Relaxed structures: amorphous SiO2/HfO2 with an oxide layer of 50% Ag and 50% Nd

Each slab has the added oxide between SiO2 below and HfO2 above. Learned potentials melted, quenched and relaxed it. DFT then relaxed only its middle, for up to 12 steps.

A slab (Ag4Hf24Nd4O104Si24), relaxed in r2SCAN:
160
Lattice="10.5 0 0 0 10.5 0 0 0 29" pbc="T T F"
O 3.003 5.303 5.259
O 2.218 7.992 5.292
O 0.328 6.162 5.492
O 0.389 10.054 5.529
O 3.007 0.001 5.822
O 3.948 2.685 5.812
Si 1.937 6.441 5.797
O 8.006 0.011 5.95
O 5.602 4.932 6.039
O 9.13 8.247 6.018
Si 4.059 4.326 6.105
Si 1.809 9.397 6.054
O 8.254 5.712 6.256
Si 9.46 9.825 6.313
Si 9.542 6.713 6.37
Si 3.913 1.186 6.531
O 5.473 0.71 6.687
Si 6.841 5.403 7.036
Si 6.946 0.243 7.193
O 2.064 6.485 7.422
O 3.537 4.511 7.585
O 1.465 8.93 7.617
O 9.767 10.467 7.803
O 6.519 6.773 7.859
O 10.076 6.903 7.896
O 3.166 1.264 7.977
O 7.665 1.368 8.144
O 7.048 4.171 8.091
O 6.835 9.361 8.063
Si 1.074 7.456 8.257
Si 9.141 1.09 8.819
Si 6.793 7.977 8.918
O 10.055 2.446 9.055
Si 3.413 4.481 9.181
Si 3.054 0.709 9.498
O 2.093 3.538 9.474
O 3.584 9.672 9.548
Si 6.463 3.729 9.598
O 4.877 3.998 9.659
O 1.113 7.464 9.841
O 8.082 7.838 9.875
O 5.52 7.927 9.883
Si 0.534 3.419 9.98
O 3.241 5.887 9.965
O 0.042 4.974 10.117
O 9.017 0.328 10.228
O 1.664 0.759 10.328
O 6.528 2.203 10.267
O 4.039 1.608 10.393
O 7.305 4.654 10.623
Si 4.523 8.923 10.624
Si 0.504 6.349 10.861
Si 5.426 1.369 11.154
O 5.484 10.148 11.273
O 0.545 2.767 11.472
Si 8.374 7.714 11.462
Si 3.242 6.334 11.558
O 9.84 7.113 11.649
O 3.69 7.946 11.625
Si 9.058 0.178 11.822
Si 1.271 1.338 11.834
O 1.645 6.14 11.983
Si 7.539 5.042 12.183
O 7.354 6.728 12.248
O 8.392 9.181 12.181
O 0.104 0.284 12.368
O 4.034 5.353 12.482
O 8.102 1.148 12.608
O 5.369 1.75 12.703
O 9.006 4.747 12.757
O 2.375 1.596 12.948
O 6.448 4.472 13.218
Nd 6.491 10.292 13.684
Nd 4.256 3.527 13.778
Ag 7.978 2.826 14.167
Nd 0.003 4.996 14.503
Ag 3.271 0.609 14.62
O 6.263 8.275 14.737
Ag 10.056 1.055 14.769
Nd 6.709 5.974 15.085
O 1.878 6.119 15.065
O 7.84 0.655 15.377
O 0.47 3.033 15.375
O 4.492 5.46 15.409
O 5.137 0.152 15.594
O 5.733 3.066 15.681
O 8.514 4.612 15.67
O 3.093 3.204 15.908
Si 3.199 6.399 15.883
O 3.617 7.959 16.033
Hf 5.411 8.736 16.481
Ag 8.834 9.503 16.595
Hf 6.523 1.528 16.7
Hf 1.454 2.596 17.024
O 6.697 7.236 17.014
Hf 4.457 3.971 17.198
O 0.057 0.901 17.343
O 2.659 0.83 17.446
O 3.198 5.788 17.432
O 9.847 5.915 17.451
O 6.498 4.774 17.638
O 6.577 10.125 17.562
Hf 8.618 4.325 17.662
O 8.074 2.29 17.877
O 10.297 8.615 18.011
O 5.107 2.23 18.116
Hf 1.341 9.854 18.077
O 10.409 3.304 18.347
O 2.805 3.298 18.488
O 5.194 8.071 18.811
O 2.588 8.59 18.771
Hf 6.498 6.424 18.91
Hf 9.671 1.548 19.059
Hf 9.863 6.951 19.091
Hf 3.526 1.54 19.161
Hf 3.081 6.777 19.231
O 7.934 7.955 19.312
Hf 6.598 9.483 19.402
O 8.329 5.425 19.528
O 1.233 6.11 19.644
O 8.269 0.234 19.72
O 1.165 0.523 19.671
O 4.748 5.587 19.666
O 4.838 0.146 19.767
O 3.021 1.641 21.349
O 6.518 1.642 21.345
O 10.019 1.644 21.346
O 3.021 6.889 21.332
O 6.525 6.893 21.331
O 10.028 6.89 21.329
O 3.025 4.36 21.532
O 6.523 4.363 21.524
O 10.023 4.362 21.529
O 3.023 9.614 21.536
O 6.521 9.616 21.54
O 10.024 9.616 21.534
Hf 1.273 0.23 21.828
Hf 4.772 0.231 21.832
Hf 8.274 0.231 21.829
Hf 1.274 5.477 21.812
Hf 4.773 5.479 21.811
Hf 8.274 5.48 21.81
Hf 3.023 2.895 22.93
Hf 6.522 2.898 22.925
Hf 10.021 2.896 22.928
Hf 3.022 8.138 22.92
Hf 6.524 8.14 22.921
Hf 10.025 8.139 22.917
O 1.268 1.597 23.302
O 4.774 1.6 23.305
O 8.271 1.602 23.301
O 1.273 4.039 23.346
O 4.774 4.044 23.346
O 8.27 4.045 23.344
O 1.273 6.841 23.288
O 4.776 6.846 23.283
O 8.276 6.847 23.283
O 1.273 9.283 23.349
O 4.769 9.287 23.355
O 8.276 9.288 23.35

A slab (Ag4Hf24Nd4O104Si24), relaxed in r2SCAN:
160
Lattice="10.5 0 0 0 10.5 0 0 0 29" pbc="T T F"
O 7.656 1.917 5.53
O 2.867 2.865 5.495
O 5.545 3.432 5.462
O 0.218 3.483 5.457
O 0.972 0.906 5.593
O 8.999 10.304 5.65
O 0.403 8.743 5.65
O 10.279 6.094 5.767
O 8.203 4.44 5.866
Si 1.363 2.436 5.984
Si 7.058 3.302 6.078
Si 9.795 4.607 6.217
O 2.228 7.192 6.18
Si 0.024 10.211 6.171
Si 4.264 2.882 6.341
Si 7.805 0.562 6.395
Si 0.621 7.326 6.39
O 6.435 10.212 6.391
O 4.045 9.175 6.64
O 4.459 1.349 6.87
Si 3.308 7.849 7.189
Si 5.028 10.358 7.173
O 4.31 6.599 7.479
O 1.403 2.57 7.605
O 6.815 3.069 7.649
O 4.238 3.925 7.598
O 10.083 4.404 7.829
O 0.079 10.281 7.809
O 8.265 0.832 7.94
O 2.075 5.135 8.01
O 0.199 7.421 7.975
Si 3.682 5.298 8.232
Si 1.043 3.939 8.405
O 2.537 8.238 8.577
O 5.268 10.115 8.752
Si 9.358 0.05 8.861
Si 1.271 7.465 9.143
Si 7.188 3.308 9.24
O 6.398 4.66 9.648
O 8.72 3.489 9.735
O 10.017 1.197 9.789
O 3.891 5.341 9.815
O 8.824 9.372 9.799
O 0.827 3.564 9.932
O 6.695 2.068 10.132
Si 4.551 9.979 10.244
Si 9.972 2.715 10.406
O 2.944 10.054 10.398
O 1.046 6.817 10.53
O 5.024 8.45 10.571
Si 5.181 4.857 10.716
O 5.079 0.609 11.308
Ag 1.511 0.909 11.353
O 4.867 3.407 11.38
O 7.434 7.802 11.356
Si 8.599 8.909 11.378
Si 5.833 2.042 11.527
O 5.529 6.067 11.695
Si 5.832 7.672 11.76
O 10.104 8.421 11.812
O 10.169 2.496 11.95
Si 0.384 7.015 12.111
O 8.19 10.092 12.417
Ag 3.164 9.29 12.566
O 9.825 5.973 12.659
O 6.539 2.121 12.947
O 1.713 7.083 13.052
O 5.341 8.315 13.122
Si 8.06 9.702 14.042
Ag 1.85 0.671 14.074
Nd 9.425 2.259 14.084
O 8.071 8.07 14.107
Hf 9.084 6.304 14.589
O 2.245 9.071 14.582
O 1.074 2.56 14.722
Si 1.726 7.54 14.684
O 4.965 5.907 14.777
O 6.715 10.181 14.822
O 9.294 10.433 14.789
O 9.002 4.343 14.962
Nd 5.596 1.803 15.117
O 0.179 7.278 15.101
Nd 5.887 7.888 15.358
O 7.804 2.101 15.763
O 3.524 3.777 15.799
O 3.267 1.044 15.95
Si 4.706 4.877 15.938
O 2.599 6.902 15.887
O 6.028 3.915 16.126
O 7.657 6.366 16.054
Ag 0.617 9.866 16.172
Hf 2.01 2.637 16.457
Hf 7.966 3.935 16.76
Nd 8.338 0.291 17.235
O 10.457 1.633 17.15
O 5.458 1.059 17.398
O 4.526 5.699 17.395
O 7.121 8.657 17.383
O 4.561 8.765 17.378
O 9.599 5.361 17.463
O 9.695 8.579 17.596
Hf 3.606 0.13 17.727
Hf 3.163 7.293 17.79
O 1.453 3.857 18.026
Hf 8.276 7.003 17.957
O 2.115 9.165 18.072
O 7.721 2.457 18.291
O 7.258 5.064 18.307
O 2.346 1.518 18.396
O 1.592 6.805 18.886
Hf 0.327 5.176 18.986
Hf 0.485 1.887 19.054
Hf 0.428 8.638 19.113
Hf 5.962 8.907 19.092
Hf 6.119 1.765 19.172
Hf 5.603 5.42 19.2
O 7.157 10.495 19.345
O 10.154 0.057 19.511
O 6.907 7.17 19.455
O 4.519 0.012 19.599
O 4.959 3.521 19.559
O 9.674 6.998 19.624
O 4.355 7.114 19.559
O 9.915 3.495 19.682
O 0.505 1.786 21.268
O 5.754 1.785 21.266
O 0.507 5.287 21.269
O 5.757 5.287 21.269
O 0.506 8.785 21.268
O 5.757 8.785 21.269
O 3.228 1.784 21.463
O 8.478 1.783 21.462
O 3.228 5.282 21.463
O 8.479 5.282 21.464
O 3.229 8.781 21.464
O 8.478 8.783 21.464
Hf 4.341 0.033 21.751
Hf 9.592 0.033 21.751
Hf 4.342 3.532 21.752
Hf 9.593 3.532 21.752
Hf 4.343 7.032 21.753
Hf 9.592 7.034 21.752
Hf 1.756 1.781 22.852
Hf 7.005 1.781 22.852
Hf 1.756 5.281 22.854
Hf 7.007 5.281 22.853
Hf 1.757 8.78 22.853
Hf 7.006 8.781 22.852
O 0.46 0.035 23.225
O 5.71 0.036 23.225
O 0.46 3.535 23.226
O 5.711 3.535 23.224
O 0.46 7.037 23.228
O 5.71 7.035 23.227
O 2.902 0.031 23.274
O 8.152 0.031 23.274
O 2.902 3.531 23.277
O 8.152 3.531 23.276
O 2.901 7.029 23.276
O 8.151 7.031 23.276

A slab (Ag4Hf24Nd4O104Si24), relaxed in r2SCAN:
160
Lattice="10.5 0 0 0 10.5 0 0 0 29" pbc="T T F"
O 1.528 5.65 5.321
O 10.086 7.745 5.42
O 2.357 2.89 5.522
O 7.409 8.107 5.508
O 4.692 8.739 5.461
O 2.846 0.21 5.569
O 0.362 1.265 5.596
O 3.949 4.829 5.946
O 2.122 8.178 5.94
Si 0.961 7.053 6.002
O 8.904 10.155 5.99
Si 1.901 1.433 6.084
Si 2.369 4.428 6.075
Si 8.849 8.543 6.141
O 8.444 2.309 6.221
O 6.804 4.389 6.234
Si 3.306 9.261 6.168
Si 5.981 8.136 6.272
Si 9.491 1.085 6.441
Si 5.364 5.053 6.715
O 5.612 6.641 6.755
Si 8.04 3.655 7.045
O 9.398 4.539 7.297
O 1.598 4.3 7.531
O 0.579 6.617 7.519
O 6.166 9.104 7.58
O 1.927 1.31 7.717
O 8.875 8.168 7.715
O 3.611 9.394 7.767
O 9.86 1.13 8.028
Si 0.256 5.11 8.035
O 5.057 4.369 8.146
O 7.438 3.297 8.522
Si 4.966 9.235 8.658
Si 0.757 1.27 8.833
Si 6.058 3.746 9.289
Si 8.707 8.486 9.291
O 0.88 10.193 9.288
O 4.594 7.886 9.535
O 0.393 5.034 9.644
O 2.802 6.049 9.724
O 5.643 10.122 9.833
O 2.926 3.509 9.899
O 8.289 9.986 9.901
O 0.598 2.303 10.001
O 5.277 2.518 10.028
O 7.367 7.836 9.974
O 10.088 7.968 10.04
Si 1.965 4.747 10.223
Ag 8.899 1.97 10.44
Si 3.369 7.37 10.431
Si 0.747 9.115 10.425
O 6.521 4.748 10.492
O 2.193 8.454 10.54
Si 6.888 9.347 10.613
Si 3.981 2.893 10.976
O 1.69 4.876 11.793
O 0.208 9.724 11.782
O 3.235 1.882 11.944
O 4.479 4.123 11.964
O 3.793 7.146 12.014
Si 6.049 4.556 12.078
Nd 10.161 5.944 12.1
O 6.62 9.221 12.161
O 8.751 0.896 12.602
O 9.833 3.734 12.608
O 6.825 3.276 12.714
Si 10.104 0.086 12.991
O 6.347 5.842 12.965
O 1.22 7.343 12.957
Ag 3.14 0.091 13.062
Nd 1.585 3.116 13.294
Si 2.745 7.288 13.327
O 0.686 1.121 13.502
Hf 8.45 2.653 13.555
Nd 5.693 7.815 13.682
O 9.021 6.805 14.039
O 3.355 8.666 14.031
O 9.759 9.478 14.141
O 3.317 6.232 14.453
O 0.949 5.176 14.627
Si 9.012 8.252 14.784
O 8.962 4.028 15.059
O 7.484 8.635 15.207
O 8.072 1.756 15.387
O 2.649 3.213 15.569
O 2.683 0.564 15.658
Hf 9.89 5.612 15.693
Hf 2.568 5.22 16.032
Ag 6.069 1.331 16.149
O 0.38 2.09 16.092
O 5.227 7.734 16.138
O 9.818 7.764 16.151
Si 1.983 1.871 16.284
Ag 6.441 5.507 16.286
Nd 3.049 8.934 16.39
Hf 9.101 2.784 16.788
O 4.382 4.902 17.035
Hf 6.585 8.819 17.058
O 0.704 4.828 17.16
O 8.511 4.96 17.278
O 4.973 10.118 17.323
O 2.226 6.796 17.411
O 8.281 10.057 17.505
O 1.015 9.691 17.649
O 2.281 1.812 17.914
O 7.515 2.277 18.003
Hf 9.795 8.769 17.956
O 7.611 7.569 18.209
O 9.971 1.834 18.593
O 4.835 2.48 18.716
Hf 4.685 4.376 18.87
Hf 1.134 5.757 18.925
Hf 1.109 0.681 19.036
O 10.114 7.13 18.984
Hf 4.638 0.61 19.083
Hf 8.218 0.86 19.101
Hf 8.301 5.849 19.082
O 6.515 4.916 19.535
O 9.948 4.731 19.619
O 2.841 4.769 19.558
O 9.865 9.996 19.633
O 2.933 10.205 19.593
O 6.425 10.28 19.566
O 1.181 0.816 21.232
O 4.681 0.815 21.234
O 8.184 0.818 21.233
O 1.184 6.065 21.232
O 4.682 6.065 21.229
O 8.182 6.067 21.231
O 1.186 3.539 21.428
O 4.684 3.538 21.429
O 8.184 3.54 21.427
O 1.188 8.79 21.43
O 4.685 8.789 21.429
O 8.184 8.79 21.428
Hf 2.935 4.653 21.716
Hf 6.434 4.654 21.715
Hf 9.935 4.654 21.714
Hf 2.937 9.904 21.719
Hf 6.435 9.904 21.718
Hf 9.936 9.903 21.716
Hf 1.185 2.067 22.817
Hf 4.685 2.068 22.818
Hf 8.185 2.068 22.817
Hf 1.186 7.317 22.816
Hf 4.684 7.316 22.816
Hf 8.183 7.318 22.816
O 2.933 0.776 23.188
O 6.434 0.775 23.188
O 9.935 0.771 23.189
O 2.935 3.216 23.246
O 6.435 3.216 23.243
O 9.935 3.213 23.239
O 2.937 6.025 23.186
O 6.433 6.024 23.186
O 9.933 6.022 23.186
O 2.935 8.465 23.248
O 6.434 8.465 23.244
O 9.935 8.462 23.239

A slab (Ag4Hf24Nd4O104Si24), relaxed in r2SCAN:
160
Lattice="10.5 0 0 0 10.5 0 0 0 29" pbc="T T F"
O 2.196 9.582 5.214
O 3.457 1.497 5.353
O 4.907 9.695 5.372
O 2.229 6.995 5.499
O 3.56 4.339 5.596
O 10.252 8.343 5.729
Si 3.481 10.419 5.784
Si 1.383 8.343 5.932
O 7.583 8.795 5.984
Si 3.714 2.834 6.283
Si 2.72 5.62 6.262
Si 6.082 9.27 6.449
O 10.402 2.577 6.494
O 9.355 0.16 6.569
O 1.267 4.969 6.583
Si 9.071 9.065 6.64
O 5.261 2.635 6.803
O 6.335 0.138 7.264
Si 9.438 1.567 7.349
Si 0.986 3.529 7.257
O 5.471 8.047 7.312
O 2.467 2.821 7.38
O 3.37 10.364 7.424
O 7.912 2.169 7.502
O 3.667 6.087 7.509
O 1.453 8.596 7.538
Si 6.341 1.71 7.619
O 9.073 8.654 8.228
Si 4.519 7.212 8.321
Si 2.511 9.425 8.442
O 0.241 3.894 8.631
O 10.253 1.353 8.743
O 9.43 6.233 8.969
O 3.45 8.221 9.032
O 5.769 1.744 9.15
O 5.28 6.427 9.476
Si 9.413 7.788 9.578
O 1.728 10.326 9.571
Ag 6.929 4.074 9.691
Si 10.055 4.822 9.733
Si 0.477 0.817 10.041
O 8.989 3.883 10.441
O 0.333 8.001 10.43
Si 5.713 0.998 10.615
O 8.339 8.49 10.594
O 7.18 0.402 10.836
O 1.155 2.071 10.838
O 0.897 4.866 10.766
O 9.816 0.147 10.919
O 4.617 10.271 10.875
O 7.24 5.98 11.102
Si 5.725 6.332 11.058
Si 8.402 9.939 11.359
O 5.28 2.285 11.514
O 2.735 8.25 11.539
Si 1.37 3.537 11.572
O 4.863 5.068 11.717
O 5.263 7.753 11.77
Si 1.129 8.25 11.85
Si 4.185 8.962 11.843
O 2.956 3.408 11.976
Si 4.558 3.572 12.226
Ag 2.628 0.859 12.449
Ag 8.565 4.652 12.452
O 0.933 9.6 12.748
O 0.698 7.015 12.859
O 8.296 9.803 12.932
O 0.584 3.548 12.975
O 4.066 9.562 13.356
O 5.001 3.371 13.77
O 8.664 6.302 13.877
Si 10.139 6.937 14.103
O 1.312 1.467 14.437
Ag 3.189 7.711 14.397
Si 0.811 3.031 14.504
O 6.05 0.955 14.666
O 9.878 8.407 14.685
Hf 0.325 10.143 14.663
Si 5.802 2.534 14.934
Nd 7.462 9.348 14.955
O 9.89 3.222 15.227
O 1.984 3.861 15.258
O 0.21 6.023 15.329
O 7.117 3.318 15.414
Nd 3.899 0.167 15.495
O 9.191 0.274 15.675
Nd 8.464 5.261 15.897
O 1.738 9.593 15.926
O 5.291 8.947 16.11
O 4.698 2.465 16.185
O 2.474 7.042 16.314
O 8.077 7.528 16.48
Hf 1.62 5.242 16.602
Nd 8.696 2.115 16.828
O 10.38 4.464 17.559
O 3.434 4.675 17.719
O 6.827 4.735 17.727
Hf 1.988 8.402 17.713
O 7.166 9.841 17.847
O 3.51 9.959 17.813
Hf 5.178 3.393 17.933
Hf 5.293 8.73 18.1
O 10.498 9.065 18.057
O 6.697 2.043 18.239
Hf 8.557 8.292 18.196
O 1.395 6.498 18.577
O 3.767 7.51 18.727
O 6.63 7.45 18.921
O 1.497 1.334 18.989
O 9.079 1.317 18.971
O 9.026 6.603 19.131
O 4.258 2.202 19.183
Hf 10.447 5.17 19.417
Hf 3.293 5.665 19.437
Hf 0.077 0.086 19.487
Hf 3.264 0.588 19.499
Hf 7.193 0.565 19.454
Hf 7.149 5.586 19.47
O 5.2 4.734 19.833
O 5.297 9.965 19.818
O 8.689 4.272 20.018
O 1.756 4.426 20.042
O 1.823 9.449 19.966
O 8.669 9.536 20.004
O 3.481 0.333 21.602
O 6.983 0.334 21.605
O 10.484 0.334 21.603
O 3.483 5.585 21.622
O 6.986 5.587 21.621
O 10.484 5.586 21.621
O 3.488 3.06 21.811
O 6.987 3.062 21.813
O 10.486 3.063 21.812
O 3.486 8.308 21.806
O 6.985 8.308 21.805
O 10.484 8.308 21.804
Hf 1.737 4.177 22.107
Hf 5.236 4.177 22.108
Hf 8.736 4.178 22.107
Hf 1.735 9.425 22.087
Hf 5.236 9.425 22.087
Hf 8.736 9.424 22.088
Hf 3.486 1.586 23.19
Hf 6.987 1.588 23.192
Hf 10.486 1.588 23.19
Hf 3.485 6.845 23.201
Hf 6.985 6.844 23.202
Hf 10.485 6.844 23.2
O 1.736 0.299 23.556
O 5.234 0.299 23.554
O 8.738 0.297 23.555
O 1.737 2.738 23.627
O 5.238 2.737 23.63
O 8.736 2.737 23.629
O 1.733 5.552 23.576
O 5.235 5.553 23.576
O 8.734 5.552 23.576
O 1.734 7.994 23.621
O 5.235 7.995 23.623
O 8.735 7.994 23.622

A slab (Ag4Hf24Nd4O104Si24), relaxed in r2SCAN:
160
Lattice="10.5 0 0 0 10.5 0 0 0 29" pbc="T T F"
O 2.8 1.732 5.167
O 3.78 4.45 5.26
O 2.109 9.531 5.4
O 5.702 6.305 5.515
O 2.849 6.98 5.592
Si 3.501 2.99 5.949
Si 4.111 5.93 5.911
O 8.087 7.658 5.986
Si 2.239 0.499 6.098
Si 1.842 8.138 6.241
O 0.204 7.961 6.298
O 4.866 2.257 6.44
O 8.111 5.045 6.388
Si 7.133 6.383 6.388
O 0.777 1.049 6.525
O 9.102 10.183 6.503
O 8.94 2.442 6.813
Si 9.228 8.556 6.755
Si 9.775 1.052 7.112
O 2.535 3.349 7.214
O 3.264 0.193 7.379
Si 8.142 3.76 7.413
O 4.159 5.885 7.535
O 6.579 3.515 7.691
O 2.259 8.384 7.81
Si 5.511 2.351 7.914
O 6.653 6.576 7.93
O 4.837 8.443 7.944
O 8.918 8.432 8.346
Si 3.508 9.333 8.273
Si 5.133 6.892 8.378
O 6.283 1.079 8.56
O 9.939 0.973 8.732
Si 2.794 3.078 8.783
O 8.663 4.085 8.924
O 4.367 2.756 8.983
O 1.843 1.913 9.327
O 2.371 4.427 9.578
O 6.841 9.072 9.601
O 4.149 9.985 9.594
Si 5.818 10.339 9.634
Si 8.278 8.252 9.824
Si 0.459 1.316 9.922
O 4.838 6.605 9.894
O 8.33 6.631 10.024
Si 8.874 5.111 10.234
O 0.035 5.23 10.617
O 0.885 10.465 10.674
Si 1.652 4.996 10.908
O 10.335 2.341 11.039
O 5.641 0.152 11.22
O 8.933 8.89 11.163
O 7.864 4.502 11.36
Si 4.365 6.549 11.42
O 2.741 6.14 11.461
O 4.6 8.055 11.997
O 1.754 3.837 12.086
Si 4.552 9.701 12.095
O 2.971 10.017 12.085
O 5.346 5.492 12.157
Si 1.41 10.382 12.219
Si 0.565 2.728 12.471
Ag 3.95 2.969 12.584
Si 6.731 4.579 12.569
Si 9.396 8.62 12.759
O 1.39 1.385 12.892
O 6.091 3.116 12.972
O 9.71 7.087 13.033
O 0.354 9.436 12.969
Ag 7.194 1.011 13.31
O 5.2 10.188 13.461
O 10.17 3.347 13.633
O 8.285 9.24 13.793
O 7.409 5.136 13.899
Nd 9.699 5.607 14.736
Ag 9.357 1.818 14.889
O 3.22 9.358 14.974
Si 4.669 10.045 15
Nd 3.523 7.146 15.449
O 4.978 0.988 15.613
O 5.68 8.848 15.567
Nd 6.425 3.811 15.721
Hf 7.693 8.999 15.851
O 8.565 0.314 16.045
O 1.368 6.342 15.98
O 5.018 5.558 16.06
O 8.818 7.392 16.221
O 8.415 4.633 16.288
Ag 0.564 8.471 16.322
O 6.985 2.048 17.716
O 3.381 7.25 17.708
O 7.105 9.733 17.789
Nd 4.971 0.752 17.917
O 3.007 2.04 17.884
O 10.317 2.025 17.86
Hf 8.301 5.837 17.944
O 6.659 7.123 17.888
O 2.991 9.912 17.948
O 10.366 9.918 17.914
O 6.575 4.597 17.986
O 3.231 4.706 17.976
O 10.304 5.049 18.021
Hf 8.583 0.82 18.146
Hf 1.628 5.907 18.062
Hf 4.982 5.932 18.24
Hf 1.489 0.843 18.4
O 1.367 7.509 19.267
O 8.719 7.471 19.261
Hf 10.249 3.455 19.437
Hf 6.757 8.525 19.422
Hf 3.271 8.618 19.411
Hf 3.238 3.329 19.483
Hf 6.776 3.257 19.494
Hf 10.23 8.718 19.541
O 5.016 2.271 19.623
O 8.565 2.219 19.705
O 4.963 7.429 19.676
O 8.442 4.758 19.81
O 5.068 9.875 19.835
O 1.434 2.23 19.86
O 1.522 4.76 19.894
O 4.96 4.756 19.945
O 8.527 10.02 19.898
O 1.494 10 19.991
O 3.253 3.595 21.577
O 6.753 3.594 21.579
O 10.252 3.596 21.58
O 3.253 8.844 21.578
O 6.752 8.845 21.578
O 10.252 8.846 21.577
O 3.253 0.871 21.773
O 6.753 0.872 21.775
O 10.253 0.872 21.774
O 3.253 6.122 21.775
O 6.754 6.121 21.774
O 10.254 6.123 21.771
Hf 1.502 5.01 22.062
Hf 5.003 5.009 22.062
Hf 8.503 5.009 22.062
Hf 1.502 10.259 22.059
Hf 5.003 10.259 22.062
Hf 8.502 10.26 22.062
Hf 3.253 2.345 23.161
Hf 6.753 2.346 23.163
Hf 10.253 2.345 23.163
Hf 3.253 7.595 23.162
Hf 6.754 7.594 23.162
Hf 10.253 7.594 23.16
O 1.506 3.639 23.535
O 4.999 3.64 23.535
O 8.5 3.641 23.537
O 1.501 8.89 23.533
O 5.002 8.889 23.535
O 8.502 8.889 23.535
O 1.502 1.198 23.585
O 5.003 1.199 23.586
O 8.503 1.2 23.587
O 1.502 6.449 23.587
O 5.004 6.449 23.587
O 8.505 6.448 23.587

A slab (Ag4Hf24Nd4O104Si24), relaxed in r2SCAN:
160
Lattice="10.5 0 0 0 10.5 0 0 0 29" pbc="T T F"
O 2.996 5.014 5.084
O 5.246 6.572 5.425
O 5.366 3.873 5.485
Si 4.455 5.193 5.787
O 0.257 4.085 6.048
O 7.318 8.254 6.019
O 7.016 1.911 6.224
Si 1.819 4.564 6.152
O 10.146 8.079 6.373
Si 5.887 7.631 6.51
O 3.101 0.407 6.605
Si 5.922 2.995 6.745
O 2.465 3.141 6.673
O 1.563 6.036 6.815
O 4.772 8.794 6.762
Si 8.675 8.676 6.857
O 8.685 10.321 6.906
O 2.119 8.527 7.191
Si 8.118 1.306 7.258
Si 0.922 7.451 7.254
Si 3.418 9.474 7.338
Si 3.167 1.871 7.353
O 9.255 2.443 7.369
O 4.248 5.209 7.445
O 4.739 2.2 7.501
Si 10.026 3.853 7.502
O 6.521 4.073 7.836
O 9.201 5.213 7.902
O 6.17 6.789 7.883
O 8.483 7.932 8.283
Si 5.619 5.339 8.355
O 7.323 1.287 8.672
O 0.644 3.569 8.656
O 0.328 7.123 8.748
O 2.486 1.594 8.809
Si 9.276 6.598 8.801
O 3.622 9.763 8.941
O 10.204 0.744 9.16
Si 1.247 0.947 9.718
Si 8.727 1.162 9.868
O 5.122 5.583 9.891
Ag 5.49 1.697 9.972
Si 0.136 3.34 10.231
O 9.088 2.743 10.266
Si 3.064 9.272 10.349
O 1.585 9.977 10.311
O 8.922 6.281 10.365
O 3.226 7.67 10.548
O 1.104 2.159 10.833
O 8.284 0.101 10.929
O 0.354 4.702 11.025
Si 4.415 6.573 11.066
O 3.984 10.159 11.302
Si 9.944 5.933 11.646
O 5.546 7.589 11.647
O 3.675 5.609 12.123
O 0.196 7.256 12.127
O 5.168 1.964 12.166
Si 4.53 0.519 12.543
Ag 7.34 1.712 12.717
Nd 9.301 9.181 12.738
O 9.287 5.287 13.002
O 1.281 9.519 12.992
O 9.346 1.007 13.231
Si 5.741 8.289 13.155
O 5.546 9.974 13.224
O 3.143 1.05 13.271
Nd 3.262 3.709 13.367
O 7.298 8.096 13.511
O 1.345 4.929 13.808
Nd 2.188 7.339 13.848
Si 1.95 0.093 13.931
O 4.507 7.701 14.007
Si 10.273 4.837 14.272
Si 9.947 1.696 14.537
O 9.879 3.293 14.53
O 1.048 1.271 14.652
O 4.587 4.448 15.005
O 9.75 8.94 14.992
O 2.668 9.835 15.159
Ag 7.87 6.968 15.405
O 10.018 5.727 15.595
O 9.167 1.197 15.853
O 6.002 2.348 15.861
O 3.332 2.439 15.955
O 2.129 6.707 15.981
Ag 4.687 6.586 16.054
Si 4.724 3.306 16.155
O 7.3 10.074 16.537
Hf 2.602 0.678 16.662
Hf 9.313 9.448 16.75
Hf 7.498 1.63 16.911
Hf 0.787 6.184 17.263
O 0.765 10.427 17.271
O 4.206 10.447 17.466
O 7.752 7.84 17.57
O 4.829 3.912 17.684
O 7.906 3.431 17.8
O 10.18 7.762 17.825
O 4.743 7.752 17.936
Hf 6.208 9.128 18.022
O 0.5 4.302 18.064
O 9.043 0.649 18.337
O 6.275 0.775 18.574
O 2.433 1.623 18.669
O 2.301 6.334 18.79
Hf 0.672 0.404 19.206
Hf 9.356 4.003 19.285
Nd 2.888 4.113 19.314
Hf 6.276 4.109 19.267
O 7.737 5.535 19.34
Hf 4.127 0.65 19.382
Hf 8.787 7.418 19.379
Hf 3.45 7.834 19.434
O 2.435 9.603 19.446
O 7.506 9.119 19.669
Hf 7.848 0.664 19.882
O 4.914 5.541 19.936
O 10.129 5.876 19.948
O 10.422 2.278 19.961
O 4.811 2.509 19.97
O 4.967 9.354 19.951
O 10.192 9.37 20.005
O 7.558 2.651 20.069
O 3.71 0.604 21.587
O 8.961 0.604 21.577
O 3.711 4.083 21.586
O 8.962 4.081 21.578
O 3.724 7.593 21.582
O 8.975 7.593 21.573
O 0.991 0.595 21.783
O 6.239 0.595 21.782
O 0.992 4.088 21.784
O 6.24 4.088 21.782
O 1.002 7.591 21.774
O 6.25 7.592 21.77
Hf 5.123 2.342 22.073
Hf 10.375 2.34 22.067
Hf 5.135 5.841 22.064
Hf 10.387 5.839 22.06
Hf 5.135 9.342 22.066
Hf 10.387 9.341 22.058
Hf 2.465 0.592 23.174
Hf 7.718 0.593 23.166
Hf 2.466 4.088 23.173
Hf 7.718 4.088 23.166
Hf 2.473 7.59 23.167
Hf 7.724 7.591 23.158
O 9.012 2.342 23.546
O 3.769 5.84 23.537
O 9.019 5.84 23.529
O 3.769 9.344 23.538
O 9.02 9.344 23.527
O 1.317 2.34 23.596
O 3.761 2.343 23.555
O 6.57 2.342 23.595
O 1.328 5.844 23.591
O 6.58 5.846 23.587
O 1.327 9.338 23.59
O 6.581 9.339 23.588
